Relaxed point defects in Ga2Si2O7 (C2/c)

Each is one defect in a periodic cell, named by the atoms that it adds and removes. Nearby atoms may have rearranged, and its site needn't be the most stable one. Unless it was free, the lattice is the bulk crystal's, which may come from another functional.

Ga in place of one O atom (Ga17O55Si16, charge +3), loosely relaxed in r2SCAN:
88
Lattice="3.3735 0 -8.9344 6.9455 -7.9181 -0.2286 -6.9455 -7.9181 0.2286" pbc="T T T"
Ga 5.44 -11.338 -8.93
Ga 2.025 -7.424 -8.756
Ga 5.472 -3.368 -8.789
O 7.617 -8.6 -8.146
O 3.862 -7.193 -8.095
O 4.389 -12.655 -8.048
O 0.903 -8.596 -7.964
O 4.343 -4.568 -8.041
Ga 3.276 -14.495 -7.887
O 0.302 -11.168 -7.878
O 0.245 -3.318 -7.868
O 4.818 -9.834 -7.838
O 1.491 -5.838 -7.704
O 1.605 -13.584 -7.562
O -2.062 -9.714 -7.509
Si 4.543 -5.939 -7.25
Si 0.975 -9.906 -7.054
Si 0.935 -2.032 -7.086
O 6.107 -6.316 -7.045
O 2.493 -2.383 -6.899
O 2.5 -10.323 -6.66
Si 4.897 -12.848 -6.52
Si 4.049 -9.984 -6.39
Si 3.959 -1.939 -6.391
Si 0.604 -13.799 -6.232
Si 0.92 -5.887 -6.178
O -0.69 -5.738 -6.213
O 4.806 -11.372 -5.776
O 7.258 -9.893 -5.78
O 3.805 -5.914 -5.783
O 3.754 -13.631 -5.657
O 0.114 -9.774 -5.653
O 8.2 -7.158 -5.642
O 1.388 -7.277 -5.474
O 4.289 -8.755 -5.404
O -2.939 -8.457 -5.4
O 4.54 -3.158 -5.449
O 0.568 -12.52 -5.293
O 1.452 -4.649 -5.274
Ga 3.183 -7.443 -4.753
Ga -0.593 -11.328 -4.578
Ga 7.201 -8.442 -4.521
Ga 3.543 -4.506 -4.468
Ga -3.947 -7.354 -4.412
Ga 0.37 -8.52 -4.28
Ga 0.487 -3.476 -4.223
Ga 4.012 -12.498 -4.067
O 6.043 -7.274 -3.738
O 2.992 -11.14 -3.582
O 5.401 -4.662 -3.623
O 2.15 -8.627 -3.538
O -0.764 -7.331 -3.516
O -1.059 -4.715 -3.494
O 2.376 -3.275 -3.498
O 3.162 -6.092 -3.358
O -4.888 -8.602 -3.257
O -0.267 -10.081 -3.196
O -0.295 -2.108 -3.189
O -3.766 -6.091 -3.013
Si 6.142 -5.923 -2.876
Si 2.836 -9.839 -2.714
Si -0.631 -6.051 -2.582
Si -4.241 -9.841 -2.391
O 0.738 -13.474 -2.258
O 4.335 -9.298 -2.206
O -2.663 -9.649 -2.137
O 0.877 -5.713 -2.106
Si 2.256 -13.891 -1.863
Si 2.445 -5.948 -1.9
Si -1.098 -9.968 -1.782
Si -1.067 -2.049 -1.773
O 5.338 -6.176 -1.406
O 1.99 -10.013 -1.328
O -1.565 -6.141 -1.231
O 1.866 -2.078 -1.225
O 2.974 -12.622 -1.093
O 6.395 -8.707 -1.109
O 3.052 -4.686 -1.062
O -0.412 -8.679 -0.998
O 2.704 -7.334 -1.034
O -1.117 -3.424 -1.016
O -0.934 -11.281 -0.864
Ga 4.598 -7.847 -0.821
O -4.581 -7.279 -0.732
Ga 1.355 -8.492 -0.251
Ga -2.136 -12.418 -0.114
Ga -2.18 -4.588 -0.135
Ga -5.737 -8.422 0.079

Ga in place of one O atom (Ga17O55Si16, charge +5), loosely relaxed in r2SCAN:
88
Lattice="3.3735 0 -8.9344 6.9455 -7.9181 -0.2286 -6.9455 -7.9181 0.2286" pbc="T T T"
Ga 5.498 -11.274 -8.971
Ga 5.5 -3.503 -8.779
Ga 1.991 -7.384 -8.677
O 7.287 -11.001 -8.269
O 4.325 -12.49 -8.238
O 3.822 -7.151 -8.071
O 4.179 -4.496 -8.053
O 0.897 -8.651 -8.003
O 8.332 -8.444 -7.964
O 0.289 -11.25 -7.808
O 4.888 -9.738 -7.849
O 1.413 -5.79 -7.665
O 1.505 -13.703 -7.484
O -2.101 -9.696 -7.549
Si 4.386 -5.851 -7.23
Si 1.001 -9.945 -7.065
Si 1.063 -2.024 -7.041
O 5.953 -6.076 -6.919
Si 4.726 -12.9 -6.76
O 2.541 -10.37 -6.732
O 2.528 -2.585 -6.698
Ga 2.51 -15.131 -6.573
Si 4.067 -9.95 -6.442
O -0.926 -5.915 -6.413
Si 3.998 -2.022 -6.411
Si 0.466 -13.644 -6.159
Si 0.69 -5.819 -6.187
O 4.877 -11.406 -5.872
O 7.154 -9.713 -5.897
O 3.589 -13.61 -5.819
O 3.623 -5.826 -5.773
O 0.168 -9.718 -5.654
O 8.054 -7.049 -5.607
O -3.155 -8.397 -5.508
O 4.22 -8.734 -5.422
O 1.246 -7.141 -5.374
O 0.942 -4.487 -5.337
O 0.739 -12.388 -5.24
O -2.247 -10.986 -5.166
Ga 3.105 -7.42 -4.764
Ga -0.3 -3.424 -4.585
Ga -0.456 -11.252 -4.539
Ga 7.314 -8.414 -4.484
Ga 3.808 -4.573 -4.366
Ga 0.368 -8.464 -4.278
Ga 3.755 -12.653 -4.152
O 3.076 -11.11 -3.615
Ga -3.005 -7.883 -3.625
O 6.143 -7.317 -3.632
O 2.143 -8.618 -3.541
O -1.089 -7.377 -3.546
O -1.299 -4.788 -3.504
O 2.659 -3.5 -3.476
O -1.37 -12.614 -3.438
O -4.79 -8.746 -3.3
O 3.286 -6.181 -3.306
O -0.306 -2.123 -3.256
O -0.247 -9.99 -3.177
O -3.723 -6.261 -2.941
Si 2.866 -9.827 -2.72
Si 2.738 -2.132 -2.719
Si -0.692 -13.857 -2.6
Si -0.721 -6.041 -2.589
O -2.644 -9.385 -2.354
O 0.834 -13.424 -2.256
O 0.864 -5.998 -2.266
O 4.368 -9.293 -2.117
Si 2.453 -6.042 -1.912
Si 2.301 -13.878 -1.779
Si -1.107 -9.888 -1.785
Si -1.019 -2.047 -1.8
O 1.953 -9.996 -1.377
O 5.413 -6.145 -1.384
O 2.03 -2.229 -1.261
O 6.544 -8.7 -1.167
O -1.551 -6.137 -1.189
O 3.065 -12.592 -1.105
O -0.989 -3.428 -1.05
O -0.437 -8.618 -0.995
O 3.012 -4.813 -0.991
O -1.208 -11.213 -0.945
O 2.78 -7.386 -0.949
Ga 4.728 -7.797 -0.812
O -4.603 -7.217 -0.567
Ga 1.325 -8.454 -0.27
Ga -2.098 -12.522 -0.052
Ga -5.564 -8.633 -0.133
Ga -2.1 -4.529 -0.138

Ga in place of one O atom (Ga17O55Si16, charge -1), loosely relaxed in r2SCAN:
88
Lattice="3.3735 0 -8.9344 6.9455 -7.9181 -0.2286 -6.9455 -7.9181 0.2286" pbc="T T T"
Ga 5.588 -11.232 -8.887
Ga 8.928 -7.413 -8.944
Ga 5.573 -3.433 -8.781
Ga 1.993 -7.399 -8.696
Ga 3.636 -12.253 -8.404
O 7.879 -8.707 -8.241
O 4.38 -4.612 -8.04
O 0.861 -8.602 -7.942
O 3.742 -7.179 -7.95
O 8.139 -5.997 -7.92
O 0.39 -3.307 -7.861
O 0.357 -11.208 -7.766
O 5.061 -9.53 -7.664
O -3.213 -7.393 -7.652
O 1.348 -5.843 -7.674
O -2.025 -9.802 -7.513
Si 1.059 -9.921 -7.066
Si 4.438 -5.922 -7.135
Si 1.058 -2.047 -7.054
Si -2.539 -6.081 -6.876
O 2.645 -10.237 -6.82
O 5.919 -6.362 -6.661
O 2.578 -2.445 -6.658
O -0.975 -6.457 -6.555
Si 7.494 -6.037 -6.441
Si 4.149 -9.8 -6.338
Si 4.105 -2.02 -6.318
Si 0.543 -5.991 -6.247
O 7.163 -9.836 -5.87
O 8.21 -7.3 -5.663
O 3.599 -5.734 -5.724
O 3.672 -13.83 -5.629
O 4.716 -11.166 -5.581
O 0.329 -9.808 -5.598
O 1.287 -7.23 -5.46
O 4.843 -3.267 -5.53
O 4.172 -8.555 -5.35
O 0.786 -12.62 -5.337
O 0.642 -4.681 -5.343
O -2.766 -8.624 -5.191
Ga 3.046 -7.29 -4.686
Ga -0.321 -11.371 -4.584
Ga -0.469 -3.457 -4.612
Ga 7.277 -8.551 -4.485
Ga -3.915 -7.444 -4.391
Ga 3.74 -12.46 -4.323
Ga 0.387 -8.482 -4.251
Ga 3.901 -4.481 -4.288
O 6.224 -7.321 -3.699
O 2.672 -11.163 -3.619
O 2.851 -3.187 -3.58
O -1.253 -12.686 -3.457
O 2.149 -8.581 -3.521
O -0.672 -7.244 -3.456
O -1.421 -4.697 -3.396
O 3.192 -6.015 -3.28
O -0.294 -10.002 -3.211
O -4.916 -8.626 -3.232
O -0.242 -2.209 -3.207
O -3.847 -6.096 -3.042
Si 2.857 -9.833 -2.736
Si -0.667 -13.937 -2.569
Si -0.645 -5.909 -2.592
Si -4.037 -9.788 -2.446
O 4.403 -9.498 -2.419
O -2.649 -8.902 -2.36
O 0.858 -5.405 -2.267
O 0.813 -13.459 -2.047
Si -1.286 -9.705 -1.927
Si 2.363 -5.874 -1.855
Si 2.383 -13.854 -1.812
Si -1.039 -2.012 -1.782
O 5.367 -6.202 -1.456
O -1.943 -11.045 -1.418
O 2.113 -9.898 -1.29
O 3.165 -12.577 -1.156
O 6.598 -8.675 -1.218
O -1.433 -6.111 -1.161
O 2.153 -2.085 -1.227
O 2.389 -7.224 -1.022
O 3.061 -4.71 -0.976
O -0.443 -8.744 -0.885
O -0.952 -3.322 -0.877
O -4.468 -7.209 -0.63
Ga 1.354 -8.447 -0.213
Ga -1.988 -12.389 -0.107
Ga -2.064 -4.544 -0.125
Ga -5.558 -8.513 0.033

Ga in place of one O atom (Ga17O55Si16, charge -3), loosely relaxed in r2SCAN:
88
Lattice="3.3735 0 -8.9344 6.9455 -7.9181 -0.2286 -6.9455 -7.9181 0.2286" pbc="T T T"
Ga 9.115 -7.569 -8.91
Ga 5.457 -3.56 -8.878
Ga 5.691 -11.14 -8.85
Ga 1.69 -7.404 -8.832
Ga -1.316 -8.448 -8.576
O 7.811 -8.739 -8.279
O 4.362 -12.137 -8.21
O 4.221 -4.764 -8.181
O 0.676 -8.733 -7.963
O 3.503 -7.253 -7.966
O 8.077 -5.936 -7.958
O 0.381 -11.316 -7.908
O 0.467 -3.299 -7.777
O 5.032 -9.563 -7.705
O 1.193 -5.83 -7.673
O -1.889 -10.159 -7.449
Ga -2.871 -7.425 -7.192
Si 4.263 -6.018 -7.181
Si 1.036 -10.083 -7.089
Si 4.443 -13.237 -7.04
Si 1.151 -1.981 -7.009
O 2.629 -10.207 -6.932
O 5.781 -6.44 -6.815
Si 7.347 -6.068 -6.522
O 2.694 -2.276 -6.527
Si 4.089 -9.759 -6.367
Si 0.598 -5.683 -6.14
O -0.964 -5.223 -6.149
Si -2.63 -10.12 -6.027
O 3.313 -12.943 -5.901
O 7.222 -9.805 -5.859
O 3.435 -5.821 -5.767
O 8.075 -7.284 -5.719
O 0.397 -9.984 -5.603
O 3.952 -8.448 -5.484
O 0.922 -7.164 -5.482
O 4.814 -3.579 -5.514
O 0.583 -12.698 -5.379
O 4.769 -10.891 -5.416
O 1.107 -4.509 -5.156
O -1.991 -8.97 -5.099
Ga -3.849 -7.262 -4.859
Ga 2.714 -7.371 -4.736
Ga -0.373 -3.453 -4.649
Ga -0.351 -11.474 -4.491
Ga -0.2 -8.554 -4.464
Ga 7.355 -8.527 -4.427
Ga 3.713 -12.231 -4.293
Ga 3.839 -4.641 -4.275
O 6.168 -7.305 -3.795
O 2.402 -11.176 -3.6
O 1.881 -8.588 -3.546
O 2.869 -3.316 -3.483
O -0.832 -7.238 -3.374
O -1.408 -4.629 -3.435
O -1.279 -12.726 -3.296
O -4.773 -8.648 -3.328
O 3.137 -6.163 -3.305
O -0.308 -10.102 -3.18
O -3.763 -5.984 -3.212
O -0.25 -2.19 -3.229
Si 2.628 -9.816 -2.777
Si 6.333 -6.117 -2.748
O 4.221 -9.629 -2.553
Si -0.707 -5.866 -2.617
Si -4.102 -9.855 -2.461
O 0.823 -5.412 -2.341
O 0.947 -13.796 -2.057
Si 5.785 -9.865 -2.094
O -2.591 -9.389 -2.145
Si 2.284 -5.951 -1.918
Si -1.138 -9.955 -1.777
Si -4.377 -5.959 -1.698
O 6.411 -8.58 -1.433
O 5.432 -6.179 -1.388
O 1.937 -9.932 -1.279
O 2.145 -2.064 -1.196
O 3.125 -12.508 -1.144
O -1.404 -5.99 -1.141
O 3.021 -4.737 -1.113
O 2.271 -7.234 -0.994
O -1.108 -11.294 -0.94
O -0.541 -8.699 -0.901
O -1.025 -3.238 -0.914
O -3.788 -7.204 -0.84
Ga -2.122 -12.59 -0.152
Ga 1.193 -8.424 -0.186
Ga -2.052 -4.49 -0.124

Ga in place of one O atom (Ga17O55Si16, charge +2, atomic moments summing to 0.7 μB), loosely relaxed in r2SCAN:
88
Lattice="3.3735 0 -8.9344 6.9455 -7.9181 -0.2286 -6.9455 -7.9181 0.2286" pbc="T T T"
Ga 8.9 -7.413 -8.965
Ga 5.755 -11.164 -8.928
Ga 5.384 -3.373 -8.805
Ga 2.009 -7.395 -8.684
Ga 3.57 -11.88 -8.245
O 7.802 -8.605 -8.185
O 4.301 -4.61 -8.064
O 3.78 -7.19 -7.973
O 0.269 -11.216 -7.872
O 0.96 -8.644 -7.892
O -3.214 -7.205 -7.758
O 0.447 -3.256 -7.837
O 1.357 -13.739 -7.666
O 4.984 -9.626 -7.712
O 1.398 -5.827 -7.655
O -2.04 -9.718 -7.517
Si 4.454 -5.923 -7.167
Si 4.322 -13.9 -7.101
Si 1.027 -9.996 -7.074
O 2.659 -10.52 -6.959
Si 1.052 -1.96 -7.008
O 5.98 -6.32 -6.791
O -1.034 -6.094 -6.73
O 2.578 -2.302 -6.626
Si 7.524 -5.992 -6.429
Si 4.116 -9.859 -6.336
Si 0.523 -5.886 -6.265
Si -2.829 -9.858 -6.072
O 7.128 -9.762 -5.847
O 3.621 -5.772 -5.754
O 3.608 -13.721 -5.661
O 8.251 -7.264 -5.677
O 4.741 -11.173 -5.579
O 0.368 -9.853 -5.581
O 4.812 -3.216 -5.518
O 3.95 -8.594 -5.435
O 1.116 -7.181 -5.441
O 0.751 -12.602 -5.297
O 0.692 -4.604 -5.342
O -2.689 -8.513 -5.215
Ga 2.906 -7.278 -4.737
Ga -0.363 -11.378 -4.551
Ga -0.425 -3.42 -4.569
Ga 7.329 -8.498 -4.445
Ga -3.882 -7.392 -4.395
Ga 3.824 -4.489 -4.363
Ga 3.747 -12.401 -4.286
Ga 0.273 -8.487 -4.227
O 6.254 -7.236 -3.711
O 2.658 -11.112 -3.632
O 2.677 -3.291 -3.631
O 2.044 -8.528 -3.491
O -0.91 -7.336 -3.459
O -1.354 -12.587 -3.351
O -1.422 -4.696 -3.407
O 3.178 -6.048 -3.329
O -4.788 -8.641 -3.237
O -0.251 -2.134 -3.193
O -0.259 -10.098 -3.13
O -3.835 -6.048 -3.037
Si 2.82 -9.777 -2.763
Si -0.675 -13.864 -2.561
Si -0.753 -5.985 -2.622
Si -4.154 -9.942 -2.446
O 4.362 -9.439 -2.419
O 0.783 -5.589 -2.346
O 0.808 -13.42 -2.028
Si 5.865 -9.885 -2.012
O -2.614 -9.658 -2.004
Si 2.3 -5.922 -1.95
Si 2.371 -13.843 -1.807
Si -1.066 -9.955 -1.711
O 5.359 -6.107 -1.41
O 2.076 -9.887 -1.297
O 1.93 -2.112 -1.273
O 6.534 -8.619 -1.196
O -1.495 -6.121 -1.157
O 2.905 -4.604 -1.158
O 3.132 -12.58 -1.059
O 2.494 -7.16 -0.964
O -0.392 -8.727 -0.874
O -0.964 -3.286 -0.894
O -0.993 -11.326 -0.727
O -4.432 -7.245 -0.693
Ga -2.377 -12.56 -0.176
Ga 1.402 -8.386 -0.217
Ga -1.998 -4.542 -0.108
Ga -5.589 -8.462 -0.008

Ga in place of one O atom (Ga17O55Si16, charge +4, atomic moments summing to 0.7 μB), loosely relaxed in r2SCAN:
88
Lattice="3.3735 0 -8.9344 6.9455 -7.9181 -0.2286 -6.9455 -7.9181 0.2286" pbc="T T T"
Ga 5.496 -11.279 -8.969
Ga 5.495 -3.455 -8.76
Ga 2.015 -7.374 -8.663
O 4.323 -12.477 -8.227
O 8.115 -8.488 -8.072
O 3.839 -7.154 -8.062
O 0.936 -8.628 -7.953
O 4.232 -4.524 -8.034
O 0.317 -3.158 -7.987
O 4.894 -9.726 -7.855
O 0.298 -11.222 -7.828
O 1.492 -13.671 -7.554
O 1.429 -5.785 -7.647
O -2.086 -9.719 -7.497
Si 4.438 -5.874 -7.206
Si 1.023 -9.952 -7.062
Si 1.023 -2.009 -7.068
O 5.988 -6.161 -6.877
Ga 2.703 -15.142 -6.829
Si 4.725 -12.881 -6.745
O 2.56 -10.393 -6.738
O 2.514 -2.513 -6.716
Si 4.08 -9.946 -6.444
O -0.911 -5.879 -6.407
Si 3.998 -2.02 -6.358
Si 0.542 -13.727 -6.189
Si 0.7 -5.807 -6.172
O 4.91 -11.376 -5.884
O 7.144 -9.726 -5.9
O 3.6 -13.56 -5.788
O 3.637 -5.837 -5.765
O 8.218 -7.129 -5.741
O 0.196 -9.757 -5.642
O 4.196 -8.73 -5.423
O -3.059 -8.454 -5.391
O 1.231 -7.146 -5.372
O 4.693 -3.137 -5.411
O 0.969 -4.5 -5.285
O 0.737 -12.475 -5.228
Ga 3.085 -7.417 -4.765
Ga -0.448 -11.301 -4.557
Ga -0.299 -3.416 -4.586
Ga 7.398 -8.395 -4.548
Ga 3.796 -4.562 -4.353
Ga 0.34 -8.473 -4.28
Ga 3.726 -12.664 -4.136
O 6.212 -7.292 -3.722
O 3.026 -11.118 -3.635
Ga -3.027 -7.886 -3.61
O 2.118 -8.619 -3.543
O -1.084 -7.368 -3.524
O -1.32 -4.771 -3.489
O -1.373 -12.616 -3.43
O 2.687 -3.467 -3.421
O -4.795 -8.736 -3.263
O 3.252 -6.163 -3.318
O -0.293 -2.121 -3.262
O -0.288 -10 -3.194
O -3.726 -6.266 -2.914
Si 2.848 -9.833 -2.738
Si -0.683 -13.87 -2.626
Si -0.735 -6.024 -2.584
Si 2.713 -2.102 -2.646
O -2.661 -9.362 -2.284
O 0.847 -5.943 -2.268
O 0.828 -13.428 -2.223
O 4.354 -9.297 -2.182
Si 2.43 -6.007 -1.918
Si 2.295 -13.897 -1.756
Si -1.118 -9.884 -1.784
Si -1.027 -2.043 -1.823
O 1.959 -10.002 -1.378
O 5.373 -6.159 -1.448
O 6.492 -8.681 -1.198
O -1.545 -6.129 -1.17
O 1.969 -2.169 -1.209
O 3.061 -12.602 -1.099
O -0.428 -8.619 -0.996
O 2.743 -7.368 -0.988
O 2.995 -4.786 -0.996
O -1.019 -3.407 -1.035
O -1.19 -11.213 -0.946
Ga 4.687 -7.799 -0.852
O -4.601 -7.247 -0.567
Ga 1.332 -8.45 -0.274
Ga -2.114 -12.518 -0.085
Ga -2.109 -4.529 -0.121
Ga -5.682 -8.543 0.008

Ga in place of one O atom (Ga17O55Si16, charge -2, atomic moments summing to 0.8 μB), loosely relaxed in r2SCAN:
88
Lattice="3.3735 0 -8.9344 6.9455 -7.9181 -0.2286 -6.9455 -7.9181 0.2286" pbc="T T T"
Ga 9.135 -7.581 -8.863
Ga 5.444 -3.595 -8.903
Ga 5.599 -11.201 -8.837
Ga 1.709 -7.381 -8.824
Ga -1.259 -8.491 -8.692
O 7.773 -8.697 -8.264
O 4.225 -4.789 -8.18
O 4.333 -12.274 -8.143
O 0.696 -8.732 -7.986
O 0.357 -11.311 -7.917
O 3.528 -7.276 -7.949
O 0.397 -3.287 -7.789
O 1.237 -13.827 -7.708
O 4.958 -9.636 -7.728
O 1.223 -5.806 -7.662
O -1.953 -10.203 -7.506
Ga -2.76 -7.549 -7.247
Si 4.305 -6.041 -7.186
Si 1 -10.074 -7.091
Si 4.517 -13.347 -6.956
Si 1.075 -1.974 -7.026
O 2.578 -10.267 -6.854
O 5.838 -6.442 -6.85
O 2.616 -2.293 -6.568
Si 7.389 -6.043 -6.531
Si 4.056 -9.803 -6.36
Si 4.227 -2.189 -6.339
Si 0.664 -5.656 -6.119
O -0.914 -5.241 -6.08
O 7.153 -9.781 -5.871
O 3.392 -13.146 -5.777
O 3.516 -5.81 -5.753
O 8.11 -7.255 -5.699
O 0.288 -9.915 -5.631
O 3.985 -8.481 -5.489
O 1.009 -7.133 -5.46
O 0.588 -12.644 -5.417
O 4.738 -10.95 -5.426
O -2.178 -8.711 -5.444
O 4.788 -3.418 -5.423
O 1.154 -4.46 -5.16
Ga 2.799 -7.37 -4.72
Ga -3.903 -7.189 -4.689
Ga -0.367 -3.451 -4.64
Ga -0.345 -11.446 -4.489
Ga -0.078 -8.484 -4.438
Ga 7.319 -8.525 -4.436
Ga 3.725 -12.202 -4.254
Ga 3.866 -4.623 -4.262
O 6.166 -7.273 -3.812
O 2.353 -11.179 -3.622
O 1.893 -8.585 -3.55
O 2.841 -3.35 -3.469
O -0.908 -7.223 -3.436
O -1.393 -4.608 -3.405
O -1.248 -12.702 -3.294
O -4.799 -8.657 -3.334
O 3.195 -6.174 -3.293
O -0.35 -10.039 -3.222
O -3.753 -5.949 -3.155
O -0.268 -2.176 -3.225
Si 2.601 -9.837 -2.766
O 4.197 -9.677 -2.551
Si -0.71 -5.877 -2.619
Si -0.605 -14.029 -2.506
Si -4.109 -9.876 -2.492
O 0.845 -5.498 -2.377
O -2.607 -9.381 -2.19
Si 5.769 -9.863 -2.085
O 0.956 -13.823 -2.029
Si 2.314 -5.989 -1.918
Si -1.152 -9.918 -1.792
Si -4.374 -5.959 -1.652
O 6.361 -8.55 -1.445
O 5.467 -6.162 -1.357
O 1.887 -9.972 -1.282
O 2.15 -2.093 -1.227
O 3.107 -12.507 -1.114
O -1.391 -5.967 -1.134
O 3.034 -4.77 -1.105
O 2.303 -7.275 -0.998
O -1.096 -11.249 -0.939
O -0.543 -8.656 -0.935
O -3.717 -7.207 -0.857
O -1.015 -3.217 -0.88
Ga -2.1 -12.568 -0.153
Ga 1.193 -8.439 -0.193
Ga -2.057 -4.464 -0.113

Ga in place of one Si atom (Ga17O56Si15, charge -3), loosely relaxed in r2SCAN:
88
Lattice="3.3735 0 -8.9344 6.9455 -7.9181 -0.2286 -6.9455 -7.9181 0.2286" pbc="T T T"
Ga 5.476 -11.344 -8.851
Ga 9 -7.365 -8.932
Ga 1.684 -7.417 -8.774
Ga 5.48 -3.303 -8.814
O 4.329 -12.522 -8.059
O 7.783 -8.483 -8.129
O 3.735 -7.126 -8.084
O 4.451 -4.563 -8.007
O 0.343 -11.061 -7.929
O 4.72 -9.8 -7.783
O 0.287 -3.154 -7.814
O 1.341 -13.702 -7.665
O -2.056 -9.667 -7.583
O -3.219 -7.18 -7.616
O 1.388 -5.751 -7.589
O 1.608 -8.661 -7.438
Si 7.916 -9.814 -7.26
Si 4.451 -5.959 -7.23
Si 4.415 -13.81 -7.128
Si 1.141 -10.052 -6.903
O 5.956 -6.451 -6.839
O 2.519 -2.258 -6.708
O 2.538 -10.778 -6.486
O -0.992 -6.258 -6.51
Si 7.463 -5.967 -6.483
Si 3.983 -10.035 -6.325
Si -2.875 -9.811 -6.172
Si 0.549 -5.87 -6.198
O 7.122 -9.684 -5.818
O 3.636 -5.825 -5.787
O 3.594 -13.633 -5.726
O 0.185 -9.8 -5.582
O 8.2 -7.154 -5.617
O 4.674 -3.186 -5.553
O 4.8 -11.179 -5.485
O 4.001 -8.663 -5.503
O 0.506 -12.516 -5.45
O 1.175 -7.103 -5.305
O 0.703 -4.532 -5.342
O -2.736 -8.535 -5.212
Ga 2.98 -7.381 -4.742
Ga -0.517 -11.337 -4.547
Ga -3.877 -7.33 -4.457
Ga -0.413 -3.355 -4.537
Ga 7.259 -8.409 -4.41
Ga 3.712 -4.513 -4.42
Ga 3.793 -12.482 -4.224
Ga 0.283 -8.465 -4.212
O 6.065 -7.224 -3.731
O 2.541 -3.352 -3.668
O 2.676 -11.198 -3.6
O 2.064 -8.639 -3.511
O -1.51 -12.564 -3.409
O -0.806 -7.257 -3.405
O -1.33 -4.648 -3.374
O -4.837 -8.669 -3.322
O 3.176 -6.106 -3.327
O -0.285 -10.056 -3.174
O -3.62 -6.166 -3.066
O -0.316 -2.07 -3.143
Si 2.732 -2.05 -2.758
Si 2.744 -9.898 -2.688
Si -0.696 -13.796 -2.62
Si -0.67 -5.908 -2.553
O 0.778 -13.26 -2.461
O 4.27 -9.508 -2.33
O 0.878 -5.491 -2.303
O -2.654 -9.7 -2.232
Si 5.806 -9.87 -1.935
Si 2.371 -5.944 -1.893
Si -1.129 -9.936 -1.767
Ga -4.637 -6.263 -1.451
O 5.447 -6.06 -1.398
O 1.911 -10.004 -1.272
O 1.93 -2.153 -1.344
O 6.445 -8.63 -1.134
O -1.371 -5.971 -1.101
O 3.051 -4.679 -1.076
O 3.066 -12.564 -0.981
O -0.528 -8.636 -0.995
O 2.4 -7.277 -1.02
O -0.978 -11.228 -0.847
O -1.018 -3.278 -0.83
O -3.441 -7.598 -0.371
Ga 1.215 -8.449 -0.216
Ga -5.36 -8.198 -0.172
Ga -2.126 -12.435 -0.128
Ga -2.154 -4.504 -0.09

Ga in place of one Si atom (Ga17O56Si15, charge -1), loosely relaxed in r2SCAN:
88
Lattice="3.3735 0 -8.9344 6.9455 -7.9181 -0.2286 -6.9455 -7.9181 0.2286" pbc="T T T"
Ga 8.966 -7.358 -8.931
Ga 5.543 -11.298 -8.832
Ga 5.453 -3.409 -8.806
Ga 1.924 -7.366 -8.701
O 7.846 -8.563 -8.162
O 4.425 -12.554 -8.141
O 3.736 -7.202 -7.979
O 4.348 -4.626 -8.035
O 0.285 -11.188 -7.837
O 4.847 -9.759 -7.775
O 0.97 -8.635 -7.849
O 0.332 -3.218 -7.767
O 1.373 -13.72 -7.651
O -3.165 -7.195 -7.739
O 1.372 -5.798 -7.631
O -2.076 -9.766 -7.517
Si 4.446 -5.963 -7.169
Si 1.019 -9.972 -7.002
Si -2.468 -5.915 -6.967
Si 1.004 -1.941 -7.009
O 5.974 -6.385 -6.832
O 2.535 -10.439 -6.663
O 2.529 -2.342 -6.656
O -0.965 -6.308 -6.499
Si 7.494 -5.953 -6.461
Si 4.049 -9.947 -6.345
Si 4.06 -1.963 -6.32
Si 0.577 -5.935 -6.193
O 3.592 -13.65 -5.83
O 7.133 -9.72 -5.815
O 3.645 -5.81 -5.734
O 0.198 -9.795 -5.581
O 8.192 -7.199 -5.642
O 4.792 -11.179 -5.55
O 4.114 -8.611 -5.476
O 4.716 -3.234 -5.513
O 1.26 -7.207 -5.399
O 0.615 -12.552 -5.344
O 0.742 -4.618 -5.3
O -2.769 -8.559 -5.209
Ga 3.042 -7.379 -4.688
Ga -0.391 -3.398 -4.562
Ga -0.467 -11.35 -4.531
Ga -3.903 -7.331 -4.5
Ga 3.817 -12.447 -4.353
Ga 7.24 -8.431 -4.42
Ga 3.722 -4.496 -4.353
Ga 0.335 -8.483 -4.205
O 6.025 -7.261 -3.739
O 2.704 -11.187 -3.642
O 2.609 -3.261 -3.617
O 2.114 -8.634 -3.491
O -1.471 -12.586 -3.379
O -0.761 -7.255 -3.445
O -1.34 -4.647 -3.384
O 3.132 -6.071 -3.302
O -0.304 -10.048 -3.159
O -4.876 -8.585 -3.236
O -3.585 -6.113 -3.171
O -0.288 -2.107 -3.16
Si 6.194 -5.943 -2.829
Si 2.796 -9.912 -2.689
Si -0.701 -5.924 -2.57
Si -4.201 -9.878 -2.467
O 0.745 -13.447 -2.306
O 4.321 -9.521 -2.288
O 0.821 -5.498 -2.202
O -2.661 -9.52 -2.128
Si 5.865 -9.888 -1.95
Si 2.337 -5.931 -1.864
Si -1.14 -9.904 -1.745
Ga -4.52 -5.966 -1.599
O 5.364 -6.099 -1.398
O 1.932 -10.004 -1.287
O 1.938 -2.141 -1.272
O 6.556 -8.601 -1.185
O 3.181 -12.378 -1.089
O -1.499 -6.056 -1.136
O 3.03 -4.667 -1.067
O 2.431 -7.246 -0.968
O -0.472 -8.631 -0.949
O -1.039 -11.213 -0.841
O -0.92 -3.258 -0.794
O -4.25 -7.347 -0.494
Ga 1.298 -8.465 -0.229
Ga -2.148 -12.444 -0.112
Ga -2.083 -4.466 -0.074
Ga -5.544 -8.459 0.034
